Relaxed surfaces of La2FeGaO6 (P21/c)

Miller indices refer to the conventional cell with roughly a = 7.8 Å, b = 5.5 Å, c = 5.5 Å, beta = 90.0°. A slab's termination, or an adsorbate's site, needn't be the most stable one. Unless it was free, the lattice is the bulk crystal's, which may come from another functional.

A (001) slab (4 Fe, 4 Ga, 8 La and 24 O atoms), relaxed in r2SCAN:
40
Lattice="5.5378 0 0 0 7.8254 0 0 0 26.4133" pbc="T T F"
O 3.813 4.007 8.099
O 3.801 7.73 8.088
La 2.914 1.957 8.851
O 0.406 5.836 8.906
O 5.332 1.975 9.119
Ga 5.394 3.99 9.141
La 2.801 5.851 9.138
Fe 5.4 7.721 9.098
O 1.597 0.234 10.123
O 1.58 3.659 10.119
O 4.402 7.54 10.722
O 4.396 4.215 10.761
La 0.094 1.954 11.591
O 2.395 5.846 11.74
O 3.142 1.986 11.791
Ga 2.765 3.933 11.792
Fe 2.75 7.798 11.772
La 0 5.869 12.088
O 1.199 0.272 12.98
O 1.197 3.632 12.96
O 3.968 7.558 13.434
O 3.965 4.2 13.454
La 2.768 1.962 14.326
Fe 5.519 0.034 14.642
Ga 5.533 3.898 14.622
O 0.374 5.845 14.622
O 5.163 1.985 14.672
La 2.862 5.878 14.823
O 1.633 0.292 15.692
O 1.625 3.615 15.654
O 4.349 4.173 16.294
O 4.366 7.597 16.291
Fe 2.632 0.11 17.316
La 0.033 1.98 17.275
Ga 2.625 3.841 17.273
O 2.563 5.856 17.295
O 3.176 1.995 17.507
La 0.145 5.874 17.563
O 1.033 0.102 18.326
O 1.044 3.824 18.315

A (001) slab with OH added as an adsorbate (4 Fe, 4 Ga, 1 H, 8 La and 25 O atoms, net moment 1 μB), relaxed in r2SCAN with the first 28 atoms held:
42
Lattice="5.5378 0 0 0 7.8254 0 0 0 26.4133" pbc="T T F"
O 3.813 4.007 6.849
O 3.801 7.73 6.838
La 2.914 1.957 7.601
O 0.406 5.836 7.656
Fe 5.4 7.721 7.848
O 5.332 1.975 7.869
Ga 5.394 3.99 7.891
La 2.801 5.851 7.888
O 1.597 0.234 8.873
O 1.58 3.659 8.869
O 4.396 4.215 9.511
O 4.402 7.54 9.472
La 0.094 1.954 10.341
O 3.142 1.986 10.541
Ga 2.765 3.933 10.542
O 2.395 5.846 10.49
Fe 2.75 7.798 10.522
La 0 5.869 10.838
O 1.199 0.272 11.73
O 1.197 3.632 11.71
O 3.965 4.2 12.204
O 3.968 7.558 12.184
La 2.768 1.962 13.076
Fe 5.519 0.034 13.392
O 5.163 1.985 13.422
Ga 5.533 3.898 13.372
O 0.374 5.845 13.372
La 2.862 5.878 13.573
O 1.625 3.618 14.376
O 1.606 0.284 14.516
O 4.317 7.563 14.973
O 4.382 4.206 15.096
O 3.193 2.001 16.048
Ga 2.626 3.847 15.978
O 2.491 5.853 15.978
Fe 2.817 0.072 16.121
La 0.069 1.944 16.05
La 0.137 5.904 16.354
O 1.445 0.169 17.142
O 1.072 3.794 17.061
O 4.256 7.661 17.521
H 3.864 7.767 18.392

A (001) slab with OH added as an adsorbate (4 Fe, 4 Ga, 1 H, 8 La and 25 O atoms, net moment 1 μB), relaxed in r2SCAN with the first 28 atoms held:
42
Lattice="5.5378 0 0 0 7.8254 0 0 0 26.4133" pbc="T T F"
O 3.813 4.007 6.849
O 3.801 7.73 6.838
La 2.914 1.957 7.601
O 0.406 5.836 7.656
Fe 5.4 7.721 7.848
O 5.332 1.975 7.869
Ga 5.394 3.99 7.891
La 2.801 5.851 7.888
O 1.597 0.234 8.873
O 1.58 3.659 8.869
O 4.396 4.215 9.511
O 4.402 7.54 9.472
La 0.094 1.954 10.341
O 3.142 1.986 10.541
Ga 2.765 3.933 10.542
O 2.395 5.846 10.49
Fe 2.75 7.798 10.522
La 0 5.869 10.838
O 1.199 0.272 11.73
O 1.197 3.632 11.71
O 3.965 4.2 12.204
O 3.968 7.558 12.184
La 2.768 1.962 13.076
Fe 5.519 0.034 13.392
O 5.163 1.985 13.422
Ga 5.533 3.898 13.372
O 0.374 5.845 13.372
La 2.862 5.878 13.573
O 1.598 0.306 14.407
O 1.647 3.627 14.453
O 4.368 4.177 14.989
O 4.345 7.548 15.114
Fe 2.672 0.046 16.011
La 0.095 2.041 16.035
O 2.479 6.033 15.973
O 3.164 1.82 16.082
Ga 2.798 3.785 16.14
La 0.114 5.751 16.412
O 1.232 0.157 17.054
O 1.195 3.799 17.072
O 4.049 4.122 17.562
H 3.599 4.017 18.405

A (001) slab (4 Fe, 4 Ga, 8 La and 24 O atoms), relaxed in HSE06+D4 with the first 28 atoms held:
40
Lattice="5.5378 0 0 0 7.8254 0 0 0 26.4133" pbc="T T F"
O 3.813 4.007 6.849
O 3.801 7.73 6.838
La 2.914 1.957 7.601
O 0.406 5.836 7.656
Fe 5.4 7.721 7.848
O 5.332 1.975 7.869
Ga 5.394 3.99 7.891
La 2.801 5.851 7.888
O 1.597 0.234 8.873
O 1.58 3.659 8.869
O 4.396 4.215 9.511
O 4.402 7.54 9.472
La 0.094 1.954 10.341
O 3.142 1.986 10.541
Ga 2.765 3.933 10.542
O 2.395 5.846 10.49
Fe 2.75 7.798 10.522
La 0 5.869 10.838
O 1.199 0.272 11.73
O 1.197 3.632 11.71
O 3.965 4.2 12.204
O 3.968 7.558 12.184
La 2.768 1.962 13.076
Fe 5.519 0.034 13.392
O 5.163 1.985 13.422
Ga 5.533 3.898 13.372
O 0.374 5.845 13.372
La 2.862 5.878 13.573
O 1.646 0.303 14.415
O 1.632 3.61 14.378
O 4.349 4.181 15.043
O 4.374 7.584 15.03
Fe 2.628 0.114 16.039
La 0.031 1.982 15.993
Ga 2.627 3.83 15.988
O 2.542 5.863 15.997
O 3.197 1.991 16.221
La 0.166 5.872 16.267
O 1.032 0.109 17.036
O 1.052 3.817 17.022

A (001) slab with OH added as an adsorbate (4 Fe, 4 Ga, 1 H, 8 La and 25 O atoms, net moment 1 μB), relaxed in HSE06+D4 with the first 28 atoms held:
42
Lattice="5.5378 0 0 0 7.8254 0 0 0 26.4133" pbc="T T F"
O 3.813 4.007 6.849
O 3.801 7.73 6.838
La 2.914 1.957 7.601
O 0.406 5.836 7.656
Fe 5.4 7.721 7.848
O 5.332 1.975 7.869
Ga 5.394 3.99 7.891
La 2.801 5.851 7.888
O 1.597 0.234 8.873
O 1.58 3.659 8.869
O 4.396 4.215 9.511
O 4.402 7.54 9.472
La 0.094 1.954 10.341
O 3.142 1.986 10.541
Ga 2.765 3.933 10.542
O 2.395 5.846 10.49
Fe 2.75 7.798 10.522
La 0 5.869 10.838
O 1.199 0.272 11.73
O 1.197 3.632 11.71
O 3.965 4.2 12.204
O 3.968 7.558 12.184
La 2.768 1.962 13.076
Fe 5.519 0.034 13.392
O 5.163 1.985 13.422
Ga 5.533 3.898 13.372
O 0.374 5.845 13.372
La 2.862 5.878 13.573
O 1.605 0.342 14.398
O 1.657 3.62 14.434
O 4.368 4.182 14.983
O 4.34 7.533 15.097
O 2.453 6.064 15.936
Fe 2.666 0.052 15.989
La 0.108 2.037 15.978
O 3.201 1.819 16.079
Ga 2.803 3.756 16.125
La 0.119 5.741 16.367
O 1.247 0.172 17.022
O 1.185 3.79 17.023
O 4.02 4.204 17.543
H 3.576 4.143 18.388
